Relaxed structures: Fm-3m Al(110) on P4/mbm Mo3B2(201)

9 cells of Al(110) on 2 of Mo3B2(201), with [1-1-4] along [10-2]; the film is strained by +3.0% and +0.7% in the plane and −1.2% along its normal. The learned potential PET-MAD placed the film on the substrate, for up to three pairs of terminations. DFT then relaxed up to 6 Å on each side of the interface, with the rest of the substrate held and the rest of the film rigid, and the same atoms of each slab alone.

The interface (Al81B48Mo72), relaxed in r2SCAN+rVV10:
201
Lattice="0 8.6958 0 -12.0208 0 0 0 0 38.4" pbc="T T F"
B -9.737 2.284 7.056
B -3.727 2.284 7.056
B -11.301 6.631 7.056
B -5.291 6.631 7.056
Mo -10.867 0.248 7.305
Mo -4.856 0.248 7.305
Mo -10.17 4.597 7.304
Mo -4.16 4.597 7.304
Mo -11.992 2.68 7.484
Mo -5.981 2.68 7.484
Mo -9.049 7.031 7.482
Mo -3.039 7.031 7.482
B -8.335 3.175 7.686
B -2.325 3.175 7.686
B -6.696 7.523 7.688
B -0.685 7.523 7.688
Mo -8.045 0.858 7.844
Mo -2.034 0.858 7.844
Mo -6.982 5.202 7.845
Mo -0.972 5.202 7.845
B -11.37 4.301 9.169
B -5.359 4.301 9.169
B -9.668 8.648 9.171
B -3.658 8.648 9.171
Mo -10.075 2.305 9.342
Mo -4.065 2.305 9.342
Mo -10.963 6.653 9.342
Mo -4.952 6.653 9.342
Mo -12.017 0.41 9.573
Mo -6.006 0.41 9.573
Mo -9.021 4.758 9.573
Mo -3.011 4.758 9.573
Mo -7.055 2.908 9.935
Mo -1.044 2.908 9.935
Mo -7.97 7.253 9.935
Mo -1.96 7.253 9.935
B -8.335 0.885 10.093
B -2.324 0.885 10.093
B -6.693 5.232 10.094
B -0.682 5.232 10.094
B -11.361 2.007 11.296
B -5.35 2.007 11.296
B -9.676 6.355 11.297
B -3.666 6.355 11.297
Mo -10.991 4.338 11.468
Mo -4.981 4.338 11.468
Mo -10.045 8.684 11.468
Mo -4.035 8.684 11.468
Mo -9.017 2.477 11.797
Mo -3.007 2.477 11.797
Mo -6.011 6.823 11.797
Mo 0 6.823 11.797
Mo -7.049 0.611 12.123
Mo -1.038 0.611 12.123
Mo -7.977 4.959 12.123
Mo -1.967 4.959 12.123
B -6.687 2.932 12.277
B -0.677 2.932 12.277
B -8.339 7.28 12.277
B -2.329 7.28 12.277
B -9.692 4.074 13.47
B -3.682 4.074 13.47
B -11.344 8.422 13.47
B -5.334 8.422 13.47
Mo -10.983 2.046 13.624
Mo -4.972 2.046 13.624
Mo -10.054 6.394 13.624
Mo -4.043 6.394 13.624
Mo -3.009 0.185 13.949
Mo -9.013 0.186 13.95
Mo -6.003 4.536 13.951
Mo -0.01 4.53 13.956
Mo -7.973 2.673 14.281
Mo -1.974 2.681 14.291
Mo -7.041 7.029 14.283
Mo -1.045 7.016 14.281
B -6.672 0.657 14.442
B -0.679 0.655 14.44
B -8.342 5.006 14.438
B -2.349 5.003 14.448
B -3.677 1.797 15.645
B -9.695 1.797 15.655
B -11.35 6.139 15.665
B -5.333 6.146 15.652
Mo -10.061 4.121 15.79
Mo -10.977 8.462 15.791
Mo -4.96 8.47 15.824
Mo -4.043 4.128 15.862
Mo -5.998 2.283 16.122
Mo -0.001 2.263 16.117
Mo -9.021 6.616 16.11
Mo -3.014 6.619 16.149
Mo -7.942 0.4 16.425
Mo -1.949 0.383 16.419
Mo -7.061 4.745 16.414
Mo -1.083 4.744 16.435
B -8.367 2.742 16.565
B -2.35 2.744 16.609
B -6.67 7.107 16.593
B -0.665 7.075 16.576
B -11.332 3.862 17.772
B -9.692 8.23 17.759
Mo -3.974 1.816 17.931
B -5.327 3.878 17.918
B -3.677 8.204 17.899
Mo -10.015 1.864 17.954
Mo -11.011 6.216 17.968
Mo -5.056 6.212 17.963
Mo -9.016 4.372 18.313
Mo -12.01 8.662 18.286
Mo -5.979 0.032 18.38
Mo -1.045 2.447 18.475
Mo -7.126 2.461 18.453
Mo -3.008 4.312 18.48
Mo -7.974 6.835 18.478
Mo -1.895 6.819 18.505
B -0.654 4.734 18.629
B -8.3 0.448 18.663
B -2.302 0.377 18.728
B -6.725 4.777 18.681
Al -10.967 3.78 19.986
Al -9.845 8.336 19.984
Al -5.186 2.858 20.165
Al -3.822 6.235 20.334
Al -2.74 1.869 20.377
Al -6.34 6.895 20.412
Al -11.881 1.167 20.526
Al -7.911 3.605 20.622
Al -1.183 5.377 20.585
Al -7.337 0.844 20.747
Al -9.309 5.866 20.657
Al -1.918 8.022 21.076
Al -4.672 0.178 21.501
Al -9.734 1.978 21.848
Al -3.273 4.055 21.819
Al -11.418 7.052 21.787
Al -0.659 3.14 21.966
Al -5.881 4.884 21.977
Al -10.499 4.587 22.948
Al -5.284 2.419 23.035
Al -9.168 8.277 22.955
Al -11.928 0.674 23.145
Al -2.595 1.523 23.069
Al -3.811 6.52 23.051
Al -6.572 7.402 23.074
Al -7.906 3.538 23.235
Al -1.214 5.521 23.222
Al -4.565 0.116 24.457
Al -7.246 1.098 24.499
Al -9.897 2.06 24.531
Al -3.233 3.991 24.524
Al -8.553 5.946 24.494
Al -11.182 6.934 24.523
Al -1.873 7.91 24.463
Al -0.51 3.086 24.594
Al -5.859 4.99 24.587
Al -11.88 0.632 25.919
Al -2.53 1.599 25.919
Al -5.202 2.565 25.919
Al -7.873 3.531 25.919
Al -10.544 4.497 25.919
Al -1.195 5.463 25.919
Al -3.866 6.43 25.919
Al -6.537 7.396 25.919
Al -9.209 8.362 25.919
Al -4.532 0.147 27.339
Al -7.204 1.114 27.339
Al -9.875 2.08 27.339
Al -0.526 3.046 27.339
Al -3.197 4.012 27.339
Al -5.868 4.979 27.339
Al -8.54 5.945 27.339
Al -11.211 6.911 27.339
Al -1.861 7.877 27.339
Al -11.877 0.632 28.68
Al -2.528 1.598 28.68
Al -5.199 2.564 28.68
Al -7.87 3.53 28.68
Al -10.541 4.496 28.68
Al -1.192 5.463 28.68
Al -3.863 6.429 28.68
Al -6.535 7.395 28.68
Al -9.206 8.361 28.68
Al -4.531 0.148 30.15
Al -7.202 1.115 30.15
Al -9.873 2.081 30.15
Al -0.524 3.047 30.15
Al -3.195 4.013 30.15
Al -5.867 4.98 30.15
Al -8.538 5.946 30.15
Al -11.209 6.912 30.15
Al -1.86 7.878 30.15
Al -11.877 0.63 31.417
Al -2.527 1.596 31.417
Al -5.199 2.562 31.417
Al -7.87 3.529 31.417
Al -10.541 4.495 31.417
Al -1.192 5.461 31.417
Al -3.863 6.427 31.417
Al -6.534 7.394 31.417
Al -9.206 8.36 31.417

The strained slab of Fm-3m Al(110) alone (Al81), relaxed in r2SCAN+rVV10:
81
Lattice="0 8.6958 0 -12.0208 0 0 0 0 24" pbc="T T F"
Al -11.901 0.633 6.429
Al -2.552 1.599 6.429
Al -5.223 2.566 6.429
Al -7.894 3.532 6.429
Al -10.566 4.498 6.429
Al -1.216 5.464 6.429
Al -3.887 6.43 6.429
Al -6.559 7.397 6.429
Al -9.23 8.363 6.429
Al -4.555 0.15 7.765
Al -7.226 1.116 7.765
Al -9.898 2.083 7.765
Al -0.548 3.049 7.765
Al -3.22 4.015 7.765
Al -5.891 4.981 7.765
Al -8.562 5.947 7.765
Al -11.233 6.913 7.765
Al -1.884 7.88 7.765
Al -11.902 0.633 9.198
Al -2.552 1.6 9.199
Al -5.223 2.566 9.198
Al -7.895 3.532 9.198
Al -10.566 4.498 9.198
Al -1.216 5.464 9.198
Al -3.888 6.431 9.198
Al -6.559 7.397 9.198
Al -9.23 8.363 9.198
Al -4.556 0.15 10.566
Al -7.227 1.117 10.566
Al -9.898 2.083 10.566
Al -0.549 3.049 10.566
Al -3.22 4.015 10.566
Al -5.891 4.981 10.566
Al -8.563 5.948 10.566
Al -11.234 6.914 10.566
Al -1.884 7.88 10.566
Al -11.902 0.634 11.992
Al -2.553 1.6 11.992
Al -5.224 2.567 11.992
Al -7.896 3.533 11.992
Al -10.567 4.499 11.992
Al -1.217 5.465 11.992
Al -3.889 6.431 11.992
Al -6.56 7.398 11.992
Al -9.231 8.364 11.992
Al -4.555 0.149 13.412
Al -7.226 1.115 13.412
Al -9.898 2.082 13.412
Al -0.548 3.048 13.412
Al -3.22 4.014 13.412
Al -5.891 4.98 13.412
Al -8.562 5.946 13.412
Al -11.233 6.913 13.412
Al -1.884 7.879 13.412
Al -11.9 0.633 14.753
Al -2.55 1.599 14.753
Al -5.221 2.566 14.753
Al -7.893 3.532 14.753
Al -10.564 4.498 14.753
Al -1.215 5.464 14.753
Al -3.886 6.43 14.753
Al -6.557 7.397 14.753
Al -9.229 8.363 14.753
Al -4.553 0.15 16.223
Al -7.225 1.116 16.223
Al -9.896 2.083 16.223
Al -0.547 3.049 16.223
Al -3.218 4.015 16.223
Al -5.889 4.981 16.223
Al -8.56 5.947 16.223
Al -11.232 6.913 16.223
Al -1.882 7.88 16.223
Al -11.899 0.632 17.49
Al -2.55 1.598 17.49
Al -5.221 2.564 17.49
Al -7.892 3.53 17.49
Al -10.564 4.497 17.49
Al -1.214 5.463 17.49
Al -3.886 6.429 17.49
Al -6.557 7.395 17.49
Al -9.228 8.361 17.49
